Relaxed structures from a DFT study of SiIOH adsorbed on Si-terminated tetragonal WSi2(112)

They can include metastable forms and reference structures, such as a clean host or a free molecule. Learned potentials proposed many of the starting structures, and made any amorphous part.

A slab (HIOSi61W24), relaxed in rev-vdW-DF2 with the first 48 atoms held:
88
Lattice="12.8777 0 0 -3.2607 9.6582 0 0 0 25" pbc="T T F"
Si 3.079 3.092 6
Si 9.518 3.092 6
Si -0.154 6.311 6
Si 6.285 6.311 6
Si 3.051 9.531 6
Si 9.49 9.531 6
Si 5.51 2.3 6.67
Si 11.949 2.3 6.67
Si 2.276 5.519 6.67
Si 8.715 5.519 6.67
Si -0.957 8.739 6.67
Si 5.482 8.739 6.67
W 1.479 1.485 7.322
W 7.918 1.485 7.322
W 4.685 4.705 7.322
W 11.124 4.705 7.322
W 1.451 7.924 7.322
W 7.89 7.924 7.322
Si 3.887 0.671 7.973
Si 10.326 0.671 7.973
Si 0.654 3.89 7.973
Si 7.093 3.89 7.973
Si 3.86 7.109 7.973
Si 10.299 7.109 7.973
Si 3.085 3.098 8.643
Si 9.524 3.098 8.643
Si -0.148 6.317 8.643
Si 6.29 6.317 8.643
Si 3.057 9.537 8.643
Si 9.496 9.537 8.643
W 5.493 2.283 9.294
W 11.932 2.283 9.294
W 2.26 5.503 9.294
W 8.699 5.503 9.294
W -0.973 8.722 9.294
W 5.465 8.722 9.294
Si 1.462 1.468 9.946
Si 7.901 1.468 9.946
Si 4.668 4.688 9.946
Si 11.107 4.688 9.946
Si 1.435 7.907 9.946
Si 7.874 7.907 9.946
Si 3.893 0.676 10.616
Si 10.332 0.676 10.616
Si 0.66 3.896 10.616
Si 7.099 3.896 10.616
Si 3.866 7.115 10.616
Si 10.304 7.115 10.616
W 3.074 3.087 11.272
W 9.514 3.098 11.279
W -0.156 6.31 11.284
W 6.285 6.306 11.274
W 3.047 9.523 11.272
W 9.49 9.524 11.27
Si 5.499 2.294 11.874
Si 11.942 2.302 11.883
Si 2.268 5.513 11.884
Si 8.717 5.522 11.929
Si -0.977 8.744 11.888
Si 5.481 8.734 11.881
Si 1.471 7.896 12.703
Si 7.903 1.442 12.76
Si 1.476 1.45 12.756
Si 4.666 4.664 12.755
Si 11.096 4.684 12.769
Si 7.88 7.879 12.769
W 3.933 0.718 13.18
W 10.357 0.7 13.178
W 0.682 3.922 13.182
W 7.098 3.908 13.163
W 3.892 7.142 13.185
W 10.344 7.168 13.239
Si 3.08 3.033 13.891
Si 9.539 3.015 13.881
Si -0.151 6.218 13.913
Si 6.29 6.258 13.889
Si 3.07 9.48 13.891
Si 9.496 9.496 13.869
Si -0.661 2.167 14.397
Si 5.752 2.193 14.375
Si 2.548 5.386 14.386
Si -0.537 8.556 14.354
Si 5.724 8.633 14.389
Si 8.816 5.217 14.536
Si 9.915 6.856 15.701
O 9.045 7.966 16.581
I -1.24 5.923 17.291
H 8.906 7.765 17.522

A slab (HIOSi61W24), relaxed in rev-vdW-DF2 with the first 48 atoms held:
88
Lattice="12.8777 0 0 -3.2607 9.6582 0 0 0 25" pbc="T T F"
Si 3.079 3.092 6
Si 9.518 3.092 6
Si -0.154 6.311 6
Si 6.285 6.311 6
Si 3.051 9.531 6
Si 9.49 9.531 6
Si 5.51 2.3 6.67
Si 11.949 2.3 6.67
Si 2.276 5.519 6.67
Si 8.715 5.519 6.67
Si -0.957 8.739 6.67
Si 5.482 8.739 6.67
W 1.479 1.485 7.322
W 7.918 1.485 7.322
W 4.685 4.705 7.322
W 11.124 4.705 7.322
W 1.451 7.924 7.322
W 7.89 7.924 7.322
Si 3.887 0.671 7.973
Si 10.326 0.671 7.973
Si 0.654 3.89 7.973
Si 7.093 3.89 7.973
Si 3.86 7.109 7.973
Si 10.299 7.109 7.973
Si 3.085 3.098 8.643
Si 9.524 3.098 8.643
Si -0.148 6.317 8.643
Si 6.29 6.317 8.643
Si 3.057 9.537 8.643
Si 9.496 9.537 8.643
W 5.493 2.283 9.294
W 11.932 2.283 9.294
W 2.26 5.503 9.294
W 8.699 5.503 9.294
W -0.973 8.722 9.294
W 5.465 8.722 9.294
Si 1.462 1.468 9.946
Si 7.901 1.468 9.946
Si 4.668 4.688 9.946
Si 11.107 4.688 9.946
Si 1.435 7.907 9.946
Si 7.874 7.907 9.946
Si 3.893 0.676 10.616
Si 10.332 0.676 10.616
Si 0.66 3.896 10.616
Si 7.099 3.896 10.616
Si 3.866 7.115 10.616
Si 10.304 7.115 10.616
W 3.076 3.088 11.274
W 9.517 3.094 11.278
W -0.161 6.313 11.281
W 6.275 6.308 11.271
W 3.053 9.524 11.267
W 9.494 9.516 11.27
Si 5.509 2.3 11.877
Si 11.949 2.294 11.882
Si 2.27 5.51 11.88
Si 8.69 5.532 11.856
Si 5.473 8.739 11.88
Si -0.969 8.728 11.96
Si 11.13 4.67 12.742
Si 1.467 7.917 12.669
Si 1.482 1.445 12.756
Si 7.896 1.447 12.765
Si 4.664 4.664 12.762
Si 7.859 7.891 12.765
W 3.937 0.698 13.176
W 10.354 0.701 13.174
W 0.689 3.924 13.183
W 7.112 3.921 13.179
W 3.878 7.141 13.182
W 10.304 7.142 13.242
Si 3.081 3.019 13.898
Si 9.538 3.004 13.897
Si -0.154 6.259 13.886
Si 6.28 6.269 13.889
Si 3.059 9.477 13.891
Si 9.476 9.501 13.864
Si 8.963 5.31 14.305
Si -0.668 2.18 14.395
Si 5.706 2.205 14.365
Si 2.521 5.393 14.379
Si 5.696 8.644 14.388
Si -0.429 8.588 14.624
Si -2.216 7.534 15.717
O 9.512 8.284 16.661
I -1.364 5.645 17.198
H 9.651 8.237 17.623

A slab (HIOSi61W24), relaxed in rev-vdW-DF2 with the first 48 atoms held:
88
Lattice="12.8777 0 0 -3.2607 9.6582 0 0 0 25" pbc="T T F"
Si 3.079 3.092 6
Si 9.518 3.092 6
Si -0.154 6.311 6
Si 6.285 6.311 6
Si 3.051 9.531 6
Si 9.49 9.531 6
Si 5.51 2.3 6.67
Si 11.949 2.3 6.67
Si 2.276 5.519 6.67
Si 8.715 5.519 6.67
Si -0.957 8.739 6.67
Si 5.482 8.739 6.67
W 1.479 1.485 7.322
W 7.918 1.485 7.322
W 4.685 4.705 7.322
W 11.124 4.705 7.322
W 1.451 7.924 7.322
W 7.89 7.924 7.322
Si 3.887 0.671 7.973
Si 10.326 0.671 7.973
Si 0.654 3.89 7.973
Si 7.093 3.89 7.973
Si 3.86 7.109 7.973
Si 10.299 7.109 7.973
Si 3.085 3.098 8.643
Si 9.524 3.098 8.643
Si -0.148 6.317 8.643
Si 6.29 6.317 8.643
Si 3.057 9.537 8.643
Si 9.496 9.537 8.643
W 5.493 2.283 9.294
W 11.932 2.283 9.294
W 2.26 5.503 9.294
W 8.699 5.503 9.294
W -0.973 8.722 9.294
W 5.465 8.722 9.294
Si 1.462 1.468 9.946
Si 7.901 1.468 9.946
Si 4.668 4.688 9.946
Si 11.107 4.688 9.946
Si 1.435 7.907 9.946
Si 7.874 7.907 9.946
Si 3.893 0.676 10.616
Si 10.332 0.676 10.616
Si 0.66 3.896 10.616
Si 7.099 3.896 10.616
Si 3.866 7.115 10.616
Si 10.304 7.115 10.616
W 3.081 3.085 11.275
W 9.515 3.09 11.284
W -0.159 6.304 11.272
W 6.284 6.304 11.271
W 3.047 9.537 11.276
W 9.485 9.526 11.273
Si 5.514 2.301 11.928
Si 11.94 2.294 11.884
Si 2.276 5.514 11.878
Si 8.693 5.525 11.885
Si -0.968 8.733 11.873
Si 5.476 8.741 11.882
Si 11.142 4.677 12.708
Si 1.462 1.447 12.755
Si 7.887 1.46 12.771
Si 4.677 4.662 12.775
Si 1.436 7.881 12.756
Si 7.885 7.889 12.756
W 3.893 0.687 13.162
W 10.353 0.701 13.184
W 0.688 3.924 13.185
W 7.14 3.944 13.247
W 3.891 7.14 13.173
W 10.343 7.159 13.18
Si 3.09 3.043 13.888
Si 9.529 3.005 13.902
Si -0.137 6.262 13.892
Si 6.293 6.274 13.876
Si 3.07 9.453 13.878
Si 9.491 9.475 13.891
Si 9.125 5.349 14.347
Si -0.657 2.169 14.388
Si 2.509 5.423 14.384
Si -0.716 8.633 14.373
Si 5.74 8.608 14.396
Si 5.594 1.998 14.535
Si 6.779 3.559 15.718
O 8.044 3.063 16.679
I 5.323 4.962 17.209
H 7.846 2.897 17.617

A slab (HIOSi61W24), relaxed in rev-vdW-DF2 with the first 48 atoms held:
88
Lattice="12.8777 0 0 -3.2607 9.6582 0 0 0 25" pbc="T T F"
Si 3.079 3.092 6
Si 9.518 3.092 6
Si -0.154 6.311 6
Si 6.285 6.311 6
Si 3.051 9.531 6
Si 9.49 9.531 6
Si 5.51 2.3 6.67
Si 11.949 2.3 6.67
Si 2.276 5.519 6.67
Si 8.715 5.519 6.67
Si -0.957 8.739 6.67
Si 5.482 8.739 6.67
W 1.479 1.485 7.322
W 7.918 1.485 7.322
W 4.685 4.705 7.322
W 11.124 4.705 7.322
W 1.451 7.924 7.322
W 7.89 7.924 7.322
Si 3.887 0.671 7.973
Si 10.326 0.671 7.973
Si 0.654 3.89 7.973
Si 7.093 3.89 7.973
Si 3.86 7.109 7.973
Si 10.299 7.109 7.973
Si 3.085 3.098 8.643
Si 9.524 3.098 8.643
Si -0.148 6.317 8.643
Si 6.29 6.317 8.643
Si 3.057 9.537 8.643
Si 9.496 9.537 8.643
W 5.493 2.283 9.294
W 11.932 2.283 9.294
W 2.26 5.503 9.294
W 8.699 5.503 9.294
W -0.973 8.722 9.294
W 5.465 8.722 9.294
Si 1.462 1.468 9.946
Si 7.901 1.468 9.946
Si 4.668 4.688 9.946
Si 11.107 4.688 9.946
Si 1.435 7.907 9.946
Si 7.874 7.907 9.946
Si 3.893 0.676 10.616
Si 10.332 0.676 10.616
Si 0.66 3.896 10.616
Si 7.099 3.896 10.616
Si 3.866 7.115 10.616
Si 10.304 7.115 10.616
W 3.088 3.087 11.285
W 9.508 3.091 11.273
W -0.141 6.318 11.319
W 6.287 6.303 11.267
W 3.049 9.532 11.274
W 9.481 9.532 11.269
Si 5.504 2.288 11.881
Si 11.935 2.298 11.883
Si 2.259 5.52 11.929
Si 8.709 5.51 11.88
Si -0.954 8.73 11.876
Si 5.48 8.74 11.873
Si 1.426 1.466 12.736
Si 7.897 1.455 12.747
Si 4.699 4.682 12.691
Si 1.456 7.916 12.747
Si 11.08 4.672 12.762
Si 7.861 7.898 12.753
W 3.914 0.702 13.18
W 10.352 0.703 13.19
W 0.667 3.896 13.164
W 7.115 3.92 13.186
W 3.913 7.136 13.158
W 10.321 7.147 13.175
Si 3.042 3.022 13.893
Si 9.491 3.093 13.892
Si -0.254 6.27 13.92
Si 6.273 6.294 13.883
Si 3.039 9.473 13.902
Si 9.438 9.539 13.881
Si 5.69 2.214 14.387
Si 11.93 2.427 14.399
Si 8.715 5.629 14.394
Si 5.54 8.758 14.37
Si -1.08 8.966 14.364
Si 2.67 5.329 14.463
Si 1.024 6.067 15.928
H -0.066 4.218 16.531
O 0.222 5.051 16.96
I 1.427 8.079 17.326

A slab (HIOSi61W24), relaxed in rev-vdW-DF2 with the first 48 atoms held:
88
Lattice="12.8777 0 0 -3.2607 9.6582 0 0 0 25" pbc="T T F"
Si 3.079 3.092 6
Si 9.518 3.092 6
Si -0.154 6.311 6
Si 6.285 6.311 6
Si 3.051 9.531 6
Si 9.49 9.531 6
Si 5.51 2.3 6.67
Si 11.949 2.3 6.67
Si 2.276 5.519 6.67
Si 8.715 5.519 6.67
Si -0.957 8.739 6.67
Si 5.482 8.739 6.67
W 1.479 1.485 7.322
W 7.918 1.485 7.322
W 4.685 4.705 7.322
W 11.124 4.705 7.322
W 1.451 7.924 7.322
W 7.89 7.924 7.322
Si 3.887 0.671 7.973
Si 10.326 0.671 7.973
Si 0.654 3.89 7.973
Si 7.093 3.89 7.973
Si 3.86 7.109 7.973
Si 10.299 7.109 7.973
Si 3.085 3.098 8.643
Si 9.524 3.098 8.643
Si -0.148 6.317 8.643
Si 6.29 6.317 8.643
Si 3.057 9.537 8.643
Si 9.496 9.537 8.643
W 5.493 2.283 9.294
W 11.932 2.283 9.294
W 2.26 5.503 9.294
W 8.699 5.503 9.294
W -0.973 8.722 9.294
W 5.465 8.722 9.294
Si 1.462 1.468 9.946
Si 7.901 1.468 9.946
Si 4.668 4.688 9.946
Si 11.107 4.688 9.946
Si 1.435 7.907 9.946
Si 7.874 7.907 9.946
Si 3.893 0.676 10.616
Si 10.332 0.676 10.616
Si 0.66 3.896 10.616
Si 7.099 3.896 10.616
Si 3.866 7.115 10.616
Si 10.304 7.115 10.616
W 3.08 3.091 11.297
W 9.514 3.093 11.276
W -0.149 6.294 11.336
W 6.279 6.301 11.269
W 3.048 9.527 11.277
W 9.482 9.537 11.264
Si 5.508 2.285 11.889
Si 11.922 2.294 11.876
Si 2.248 5.536 11.893
Si 8.711 5.51 11.882
Si -0.953 8.735 11.893
Si 5.475 8.741 11.879
Si 4.725 4.671 12.647
Si 1.447 1.467 12.706
Si 7.842 7.892 12.741
Si 7.903 1.455 12.759
Si 11.104 4.712 12.762
Si 1.459 7.904 12.784
W 3.925 0.698 13.179
W 10.342 0.689 13.168
W 0.715 3.88 13.236
W 7.129 3.926 13.192
W 3.912 7.137 13.182
W 10.287 7.166 13.164
Si 3.085 2.988 13.914
Si 9.524 3.11 13.885
Si 6.267 6.285 13.889
Si 3.061 9.478 13.895
Si 9.444 9.519 13.869
Si -0.282 6.57 13.963
Si 5.74 2.186 14.402
Si 11.931 2.31 14.37
Si 2.8 5.28 14.379
Si 8.695 5.664 14.408
Si 5.622 8.715 14.404
Si -1.105 9.038 14.44
Si 0.35 4.898 15.427
O 1.959 5.33 16.113
H 2.06 6.161 16.622
I -1.093 4.598 17.421
